Relaxed structures from a DFT study of Ag on Ir's site at the top of the slip by 1/6[11-2] on (111) in Ir (Fm-3m)

They can include metastable forms and reference structures, such as a clean host or a free molecule. Learned potentials proposed many of the starting structures, and made any amorphous part.

A guest at one site (AgIr119), relaxed in r2SCAN with the slip held:
120
Lattice="8.1569 -4.7094 0 0 9.4187 0 -0.571 1.2401 22.2693" pbc="T T T"
Ir 5.439 -1.571 1.074
Ir 1.36 0.785 1.073
Ir 4.078 0.786 1.073
Ir 6.798 0.784 1.075
Ir 0 3.139 1.073
Ir 2.718 3.139 1.076
Ir 5.438 3.139 1.073
Ir 1.359 5.496 1.074
Ir 4.079 5.495 1.074
Ir 6.798 5.494 1.074
Ir -0.001 7.849 1.073
Ir 2.719 7.849 1.074
Ir 4.078 -0.786 3.289
Ir 6.794 -0.783 3.301
Ir 0 1.571 3.289
Ir 2.719 1.569 3.296
Ir 5.437 1.571 3.288
Ir 1.359 3.924 3.289
Ir 4.079 3.924 3.289
Ir 6.801 3.927 3.3
Ir 0 6.279 3.292
Ir 2.719 6.276 3.301
Ir 5.438 6.278 3.29
Ir 1.361 8.633 3.289
Ir 6.798 -2.358 5.514
Ir 2.72 0 5.515
Ir 5.441 0.001 5.51
Ir 1.359 2.356 5.516
Ir 4.08 2.355 5.513
Ir 6.796 2.351 5.511
Ir 0.004 4.708 5.512
Ir 2.721 4.711 5.511
Ir 5.434 4.71 5.512
Ir 1.358 7.066 5.514
Ir 4.079 7.069 5.512
Ir -0.005 9.415 5.503
Ir 5.439 -1.568 7.727
Ir 1.341 0.774 7.69
Ir 4.092 0.777 7.711
Ir 6.799 0.784 7.726
Ir 0.013 3.134 7.743
Ir 5.424 3.132 7.74
Ir 2.718 3.156 7.71
Ir 1.363 5.495 7.727
Ir 4.08 5.496 7.726
Ir 6.798 5.491 7.727
Ir -0.002 7.851 7.727
Ir 2.72 7.862 7.743
Ir 4.093 -0.834 9.94
Ir 6.791 -0.782 9.936
Ir -0.032 1.573 9.931
Ir 5.476 1.566 9.943
Ir 6.797 3.924 9.935
Ir 1.325 3.961 9.939
Ir 4.095 3.958 9.943
Ir 0.001 6.281 9.933
Ir 2.718 6.271 9.935
Ir 5.441 6.282 9.932
Ir 1.348 8.605 9.932
Ag 2.732 1.578 9.994
Ir 0.8 0.463 12.24
Ir 4.868 -1.904 12.266
Ir 7.592 -1.899 12.256
Ir 3.53 0.422 12.32
Ir 6.222 0.458 12.264
Ir 2.131 2.846 12.32
Ir 4.848 2.799 12.251
Ir 7.584 2.811 12.259
Ir 0.785 5.166 12.268
Ir 3.509 5.161 12.263
Ir 6.227 5.162 12.26
Ir 2.15 7.525 12.257
Ir 7.586 -3.471 14.463
Ir 3.508 -1.119 14.479
Ir 6.227 -1.119 14.469
Ir 2.147 1.239 14.462
Ir 4.873 1.243 14.478
Ir 7.582 1.241 14.47
Ir 0.786 3.598 14.481
Ir 3.512 3.597 14.478
Ir 6.226 3.595 14.466
Ir 4.867 5.946 14.47
Ir 2.146 5.953 14.469
Ir 0.787 8.306 14.463
Ir 6.227 -2.686 16.685
Ir 2.146 -0.33 16.686
Ir 4.868 -0.33 16.689
Ir 7.587 -0.331 16.681
Ir 0.788 2.024 16.687
Ir 3.506 2.025 16.687
Ir 6.227 2.026 16.689
Ir 2.148 4.38 16.69
Ir 4.869 4.38 16.688
Ir 7.585 4.379 16.683
Ir 0.788 6.736 16.684
Ir 3.506 6.736 16.682
Ir 4.867 -1.901 18.904
Ir 7.585 -1.898 18.905
Ir 0.788 0.455 18.904
Ir 3.508 0.454 18.906
Ir 6.225 0.457 18.911
Ir 2.148 2.81 18.908
Ir 4.868 2.81 18.904
Ir 7.587 2.81 18.906
Ir 0.788 5.165 18.904
Ir 3.508 5.163 18.909
Ir 6.227 5.165 18.909
Ir 2.148 7.519 18.907
Ir 7.586 -3.469 21.125
Ir 3.508 -1.115 21.125
Ir 6.227 -1.115 21.124
Ir 2.147 1.24 21.123
Ir 4.866 1.241 21.127
Ir 7.587 1.241 21.125
Ir 0.789 3.595 21.122
Ir 3.507 3.594 21.123
Ir 6.226 3.595 21.125
Ir 2.148 5.949 21.124
Ir 4.867 5.95 21.126
Ir 0.789 8.304 21.126

A guest at one site (AgIr119), relaxed in r2SCAN with the slip held:
120
Lattice="8.1569 -4.7094 0 0 9.4187 0 -0.571 1.2401 22.2693" pbc="T T T"
Ir 5.434 -1.568 1.08
Ir 1.359 0.785 1.074
Ir 4.079 0.786 1.069
Ir 6.798 0.785 1.074
Ir 0 3.14 1.069
Ir 2.72 3.14 1.069
Ir 5.442 3.142 1.082
Ir 1.359 5.491 1.08
Ir 4.079 5.495 1.073
Ir 6.797 5.494 1.069
Ir 0 7.848 1.069
Ir 2.719 7.847 1.069
Ir 4.08 -0.785 3.289
Ir 6.8 -0.785 3.293
Ir -0.001 1.571 3.289
Ir 2.719 1.569 3.29
Ir 5.436 1.568 3.294
Ir 1.36 3.926 3.289
Ir 4.076 3.924 3.295
Ir 6.796 3.923 3.289
Ir -0.001 6.281 3.292
Ir 2.72 6.281 3.293
Ir 5.439 6.277 3.291
Ir 1.36 8.633 3.288
Ir 6.809 -2.36 5.524
Ir 2.739 -0.012 5.479
Ir 5.437 -0.004 5.515
Ir 4.067 2.348 5.526
Ir 1.36 2.38 5.478
Ir 6.797 2.354 5.515
Ir 0.002 4.711 5.515
Ir 2.716 4.712 5.515
Ir 5.438 4.709 5.514
Ir 1.361 7.076 5.523
Ir 4.081 7.066 5.515
Ir -0.024 9.404 5.473
Ir 5.441 -1.57 7.737
Ag 1.348 0.779 7.72
Ir 4.113 0.787 7.737
Ir 6.797 0.784 7.731
Ir 5.439 3.14 7.734
Ir -0.01 3.169 7.736
Ir 2.738 3.167 7.737
Ir 1.361 5.497 7.737
Ir 4.078 5.495 7.73
Ir 6.759 5.494 7.731
Ir -0.019 7.816 7.732
Ir 2.739 7.826 7.738
Ir 4.066 -0.774 9.934
Ir 6.797 -0.789 9.943
Ir 5.442 1.575 9.941
Ir 1.364 3.909 9.933
Ir 4.086 3.927 9.941
Ir 6.807 3.93 9.923
Ir -0.005 6.275 9.94
Ir 2.715 6.28 9.943
Ir 5.433 6.278 9.939
Ir -0.014 1.581 9.979
Ir 2.73 1.577 9.983
Ir 1.364 8.616 9.979
Ir 4.867 -1.897 12.262
Ir 7.583 -1.901 12.27
Ir 3.511 0.448 12.275
Ir 0.797 0.461 12.265
Ir 6.224 0.459 12.264
Ir 2.144 2.815 12.275
Ir 4.862 2.808 12.263
Ir 7.587 2.81 12.258
Ir 0.79 5.164 12.263
Ir 3.509 5.16 12.265
Ir 6.227 5.166 12.257
Ir 2.145 7.518 12.269
Ir 7.585 -3.47 14.472
Ir 3.507 -1.116 14.47
Ir 6.227 -1.114 14.468
Ir 2.149 1.241 14.474
Ir 4.868 1.24 14.47
Ir 7.586 1.241 14.466
Ir 0.787 3.595 14.47
Ir 3.509 3.596 14.47
Ir 6.227 3.595 14.467
Ir 4.868 5.949 14.466
Ir 2.149 5.95 14.468
Ir 0.786 8.303 14.471
Ir 6.226 -2.684 16.683
Ir 2.149 -0.33 16.685
Ir 4.865 -0.329 16.688
Ir 7.586 -0.328 16.683
Ir 0.789 2.025 16.687
Ir 3.509 2.026 16.683
Ir 6.227 2.024 16.683
Ir 2.148 4.378 16.686
Ir 4.867 4.381 16.685
Ir 7.585 4.379 16.683
Ir 0.788 6.735 16.686
Ir 3.508 6.734 16.683
Ir 4.867 -1.9 18.905
Ir 7.587 -1.899 18.902
Ir 0.788 0.455 18.903
Ir 3.507 0.456 18.907
Ir 6.226 0.456 18.907
Ir 2.147 2.809 18.903
Ir 4.867 2.81 18.906
Ir 7.586 2.81 18.905
Ir 0.788 5.165 18.905
Ir 3.508 5.164 18.906
Ir 6.226 5.165 18.905
Ir 2.148 7.519 18.905
Ir 7.586 -3.469 21.123
Ir 3.508 -1.115 21.124
Ir 6.228 -1.115 21.122
Ir 2.148 1.241 21.122
Ir 4.868 1.239 21.125
Ir 7.587 1.241 21.124
Ir 0.788 3.595 21.123
Ir 3.506 3.594 21.122
Ir 6.225 3.595 21.123
Ir 2.148 5.95 21.124
Ir 4.866 5.949 21.124
Ir 0.788 8.305 21.121

A guest at one site (AgIr119), relaxed in r2SCAN with the slip held:
120
Lattice="8.1569 -4.7094 0 0 9.4187 0 -0.571 1.2401 22.2693" pbc="T T T"
Ir 5.439 -1.572 1.073
Ir 1.36 0.784 1.069
Ir 4.08 0.784 1.069
Ir 6.801 0.785 1.073
Ir -0.002 3.141 1.069
Ir 2.72 3.14 1.07
Ir 5.436 3.137 1.072
Ir 1.36 5.496 1.069
Ir 4.075 5.494 1.073
Ir 6.796 5.493 1.07
Ir -0.001 7.851 1.073
Ir 2.72 7.852 1.073
Ir 4.081 -0.784 3.293
Ir 6.808 -0.791 3.302
Ir -0.019 1.558 3.258
Ir 2.739 1.559 3.257
Ir 5.438 1.567 3.293
Ir 1.36 3.949 3.257
Ir 4.069 3.918 3.303
Ir 6.795 3.926 3.292
Ir 0.001 6.281 3.294
Ir 2.717 6.28 3.293
Ir 5.438 6.276 3.292
Ir 1.359 8.645 3.303
Ir 6.763 -2.354 5.518
Ir 2.738 -0.032 5.516
Ir 5.438 0 5.518
Ag 1.359 2.354 5.514
Ir 4.113 2.354 5.517
Ir 6.797 2.356 5.519
Ir -0.019 4.741 5.515
Ir 2.735 4.739 5.516
Ir 5.437 4.709 5.517
Ir 1.359 7.065 5.518
Ir 4.08 7.064 5.518
Ir -0.017 9.389 5.518
Ir 5.439 -1.565 7.738
Ir 4.067 0.789 7.726
Ir 6.794 0.784 7.736
Ir 5.437 3.142 7.737
Ir 1.358 5.484 7.726
Ir 4.08 5.492 7.737
Ir 6.807 5.5 7.727
Ir 0.003 7.848 7.738
Ir 2.717 7.846 7.736
Ir 1.358 0.764 7.771
Ir -0.018 3.149 7.77
Ir 2.741 3.152 7.771
Ir 4.076 -0.786 9.941
Ir 6.8 -0.78 9.945
Ir -0.005 1.567 9.947
Ir 2.72 1.566 9.948
Ir 5.437 1.572 9.94
Ir 1.357 3.926 9.948
Ir 4.075 3.924 9.942
Ir 6.799 3.925 9.941
Ir -0.002 6.278 9.941
Ir 2.721 6.277 9.939
Ir 5.439 6.28 9.942
Ir 1.365 8.635 9.944
Ir 4.868 -1.901 12.263
Ir 7.584 -1.898 12.27
Ir 0.789 0.453 12.268
Ir 3.508 0.456 12.267
Ir 6.227 0.452 12.257
Ir 2.146 2.809 12.266
Ir 4.869 2.811 12.263
Ir 7.584 2.81 12.264
Ir 0.79 5.164 12.267
Ir 3.508 5.165 12.263
Ir 6.227 5.166 12.262
Ir 2.145 7.521 12.257
Ir 7.585 -3.47 14.467
Ir 3.507 -1.115 14.465
Ir 6.225 -1.114 14.468
Ir 2.149 1.24 14.468
Ir 4.867 1.241 14.469
Ir 7.585 1.24 14.465
Ir 0.79 3.596 14.471
Ir 3.509 3.595 14.465
Ir 6.226 3.594 14.467
Ir 2.149 5.949 14.468
Ir 4.865 5.95 14.469
Ir 0.789 8.304 14.47
Ir 6.226 -2.684 16.683
Ir 2.148 -0.33 16.684
Ir 4.867 -0.33 16.684
Ir 7.587 -0.33 16.681
Ir 0.788 2.024 16.682
Ir 3.507 2.026 16.684
Ir 6.227 2.025 16.684
Ir 2.147 4.38 16.682
Ir 4.867 4.379 16.684
Ir 7.586 4.379 16.684
Ir 0.788 6.735 16.683
Ir 3.508 6.735 16.684
Ir 4.866 -1.9 18.904
Ir 7.586 -1.9 18.904
Ir 0.789 0.456 18.902
Ir 3.508 0.455 18.905
Ir 6.227 0.455 18.901
Ir 2.149 2.81 18.902
Ir 4.868 2.809 18.905
Ir 7.586 2.811 18.904
Ir 0.788 5.165 18.904
Ir 3.506 5.164 18.903
Ir 6.225 5.164 18.903
Ir 2.148 7.52 18.903
Ir 7.586 -3.47 21.118
Ir 3.508 -1.115 21.122
Ir 6.226 -1.114 21.119
Ir 2.148 1.239 21.118
Ir 4.864 1.242 21.13
Ir 7.585 1.24 21.118
Ir 0.788 3.595 21.123
Ir 3.508 3.596 21.118
Ir 6.227 3.594 21.123
Ir 2.148 5.95 21.119
Ir 4.87 5.952 21.13
Ir 0.789 8.301 21.13

A guest at one site (AgIr119), relaxed in r2SCAN with the slip held:
120
Lattice="8.1569 -4.7094 0 0 9.4187 0 -0.571 1.2401 22.2693" pbc="T T T"
Ir 1.341 0.773 1.039
Ir 4.097 0.774 1.038
Ir 2.719 3.162 1.038
Ir 5.441 -1.568 1.072
Ir 6.797 0.781 1.073
Ir 0.011 3.133 1.083
Ir 5.427 3.133 1.083
Ir 1.362 5.496 1.072
Ir 4.076 5.496 1.072
Ir 6.797 5.492 1.073
Ir -0.003 7.85 1.072
Ir 2.719 7.861 1.083
Ir 4.096 -0.816 3.296
Ir 6.797 -0.785 3.295
Ir -0.036 1.57 3.295
Ag 2.72 1.571 3.298
Ir 5.475 1.57 3.295
Ir 6.798 3.925 3.295
Ir 1.34 3.956 3.295
Ir 4.097 3.956 3.295
Ir -0.001 6.279 3.295
Ir 2.719 6.279 3.295
Ir 5.438 6.279 3.295
Ir 1.342 8.603 3.295
Ir 6.799 -2.351 5.52
Ir 5.427 0.007 5.511
Ir 6.798 2.358 5.52
Ir -0.003 4.708 5.519
Ir 2.719 4.697 5.509
Ir 5.44 4.709 5.521
Ir 1.362 7.064 5.52
Ir 4.077 7.062 5.519
Ir 0.01 9.425 5.51
Ir 2.719 -0.025 5.556
Ir 1.34 2.367 5.555
Ir 4.097 2.365 5.555
Ir 5.434 -1.57 7.736
Ir 1.36 0.785 7.74
Ir 4.08 0.784 7.74
Ir 6.795 0.788 7.737
Ir -0.003 3.141 7.741
Ir 2.719 3.14 7.74
Ir 5.442 3.142 7.74
Ir 1.358 5.492 7.735
Ir 4.079 5.491 7.737
Ir 6.799 5.497 7.737
Ir 0.003 7.848 7.736
Ir 2.718 7.846 7.741
Ir 4.079 -0.785 9.945
Ir 6.797 -0.788 9.934
Ir 0 1.569 9.945
Ir 2.719 1.571 9.939
Ir 5.438 1.571 9.945
Ir 1.36 3.925 9.944
Ir 4.079 3.924 9.946
Ir 6.798 3.926 9.934
Ir 0.001 6.278 9.941
Ir 2.716 6.281 9.934
Ir 5.438 6.28 9.941
Ir 1.359 8.633 9.945
Ir 4.867 -1.901 12.262
Ir 7.586 -1.899 12.262
Ir 0.788 0.455 12.263
Ir 3.508 0.455 12.263
Ir 6.227 0.457 12.265
Ir 2.148 2.809 12.265
Ir 4.868 2.81 12.262
Ir 7.585 2.809 12.26
Ir 0.787 5.166 12.262
Ir 3.51 5.165 12.263
Ir 6.225 5.164 12.262
Ir 2.148 7.519 12.265
Ir 7.585 -3.469 14.466
Ir 3.507 -1.115 14.467
Ir 6.227 -1.115 14.466
Ir 2.148 1.241 14.465
Ir 4.867 1.24 14.468
Ir 7.586 1.241 14.469
Ir 0.79 3.595 14.464
Ir 3.506 3.595 14.464
Ir 6.226 3.594 14.467
Ir 2.148 5.949 14.466
Ir 4.868 5.95 14.469
Ir 0.788 8.304 14.466
Ir 6.226 -2.685 16.683
Ir 2.148 -0.329 16.68
Ir 4.868 -0.33 16.683
Ir 7.587 -0.331 16.68
Ir 0.789 2.025 16.682
Ir 3.507 2.025 16.68
Ir 6.227 2.025 16.683
Ir 2.148 4.38 16.682
Ir 4.866 4.379 16.681
Ir 7.585 4.38 16.681
Ir 0.789 6.736 16.683
Ir 3.507 6.735 16.681
Ir 4.867 -1.9 18.902
Ir 7.586 -1.899 18.899
Ir 0.788 0.454 18.898
Ir 3.507 0.454 18.898
Ir 6.223 0.457 18.91
Ir 2.148 2.81 18.903
Ir 4.868 2.811 18.899
Ir 7.586 2.809 18.902
Ir 0.788 5.164 18.898
Ir 3.508 5.165 18.899
Ir 6.23 5.167 18.91
Ir 2.148 7.516 18.91
Ir 7.584 -3.471 21.118
Ir 3.509 -1.112 21.122
Ir 6.228 -1.118 21.122
Ir 2.149 1.24 21.118
Ir 4.869 1.239 21.117
Ir 7.589 1.24 21.122
Ir 0.787 3.596 21.119
Ir 3.508 3.595 21.119
Ir 6.225 3.592 21.122
Ir 4.864 5.949 21.122
Ir 2.149 5.951 21.117
Ir 0.787 8.307 21.123

A guest at one site (AgIr119), relaxed in r2SCAN with the slip held:
120
Lattice="8.1569 -4.7094 0 0 9.4187 0 -0.571 1.2401 22.2693" pbc="T T T"
Ir 5.438 -1.57 1.076
Ag 1.36 0.785 1.075
Ir 4.114 0.785 1.075
Ir 6.797 0.785 1.075
Ir 5.438 3.14 1.076
Ir -0.018 3.171 1.076
Ir 2.737 3.169 1.075
Ir 1.36 5.494 1.075
Ir 4.078 5.494 1.075
Ir 6.761 5.495 1.076
Ir -0.018 7.819 1.076
Ir 2.737 7.818 1.077
Ir 4.067 -0.779 3.288
Ir 6.794 -0.786 3.298
Ir -0.019 1.58 3.333
Ir 2.74 1.582 3.333
Ir 5.438 1.572 3.298
Ir 1.359 3.912 3.287
Ir 4.08 3.924 3.299
Ir 6.808 3.93 3.288
Ir 0.002 6.278 3.298
Ir 2.717 6.277 3.298
Ir 5.438 6.283 3.297
Ir 1.359 8.611 3.333
Ir 6.795 -2.354 5.524
Ir 2.72 -0.001 5.523
Ir 5.437 0.003 5.52
Ir 1.36 2.355 5.523
Ir 4.08 2.356 5.524
Ir 6.8 2.354 5.52
Ir -0.001 4.707 5.519
Ir 2.72 4.707 5.52
Ir 5.44 4.712 5.52
Ir 1.359 7.062 5.523
Ir 4.075 7.065 5.52
Ir -0.001 9.418 5.523
Ir 5.441 -1.571 7.73
Ir 1.36 0.785 7.735
Ir 4.079 0.784 7.741
Ir 6.797 0.785 7.737
Ir 0 3.14 7.739
Ir 2.719 3.141 7.741
Ir 5.433 3.137 7.729
Ir 1.36 5.498 7.73
Ir 4.078 5.494 7.736
Ir 6.797 5.494 7.741
Ir -0.001 7.848 7.74
Ir 2.719 7.849 7.74
Ir 4.076 -0.785 9.943
Ir 6.796 -0.785 9.938
Ir 0.002 1.57 9.942
Ir 2.72 1.57 9.938
Ir 5.438 1.571 9.94
Ir 1.358 3.923 9.941
Ir 4.079 3.925 9.941
Ir 6.799 3.925 9.941
Ir 0.001 6.278 9.941
Ir 2.719 6.278 9.939
Ir 5.437 6.279 9.939
Ir 1.359 8.635 9.939
Ir 4.867 -1.9 12.261
Ir 7.586 -1.901 12.259
Ir 0.787 0.455 12.26
Ir 3.507 0.456 12.264
Ir 6.227 0.456 12.261
Ir 2.15 2.81 12.26
Ir 4.867 2.809 12.262
Ir 7.586 2.81 12.263
Ir 0.788 5.164 12.261
Ir 3.507 5.165 12.261
Ir 6.226 5.165 12.262
Ir 2.148 7.52 12.262
Ir 7.585 -3.469 14.465
Ir 3.508 -1.116 14.466
Ir 6.227 -1.115 14.464
Ir 2.148 1.241 14.464
Ir 4.868 1.24 14.466
Ir 7.586 1.241 14.466
Ir 0.789 3.594 14.465
Ir 3.507 3.595 14.465
Ir 6.226 3.595 14.465
Ir 4.866 5.949 14.465
Ir 2.148 5.95 14.465
Ir 0.789 8.305 14.464
Ir 6.226 -2.684 16.677
Ir 2.147 -0.331 16.677
Ir 4.864 -0.328 16.688
Ir 7.585 -0.33 16.676
Ir 0.789 2.025 16.682
Ir 3.508 2.026 16.676
Ir 6.226 2.025 16.681
Ir 2.149 4.38 16.677
Ir 4.87 4.382 16.688
Ir 7.586 4.379 16.677
Ir 0.789 6.732 16.688
Ir 3.507 6.734 16.68
Ir 4.869 -1.903 18.902
Ir 7.584 -1.898 18.899
Ir 0.789 0.455 18.899
Ir 3.509 0.454 18.898
Ir 6.23 0.455 18.903
Ir 2.149 2.81 18.899
Ir 4.865 2.807 18.902
Ir 7.585 2.813 18.902
Ir 0.788 5.166 18.898
Ir 3.504 5.165 18.903
Ir 6.225 5.163 18.898
Ir 2.15 7.522 18.903
Ir 7.566 -3.481 21.087
Ir 3.51 -1.114 21.122
Ir 6.238 -1.121 21.132
Ir 2.167 1.23 21.088
Ir 4.867 1.237 21.122
Ir 7.587 1.242 21.122
Ir 0.789 3.617 21.087
Ir 3.496 3.589 21.133
Ir 6.224 3.596 21.121
Ir 4.866 5.947 21.122
Ir 2.147 5.951 21.122
Ir 0.788 8.316 21.133
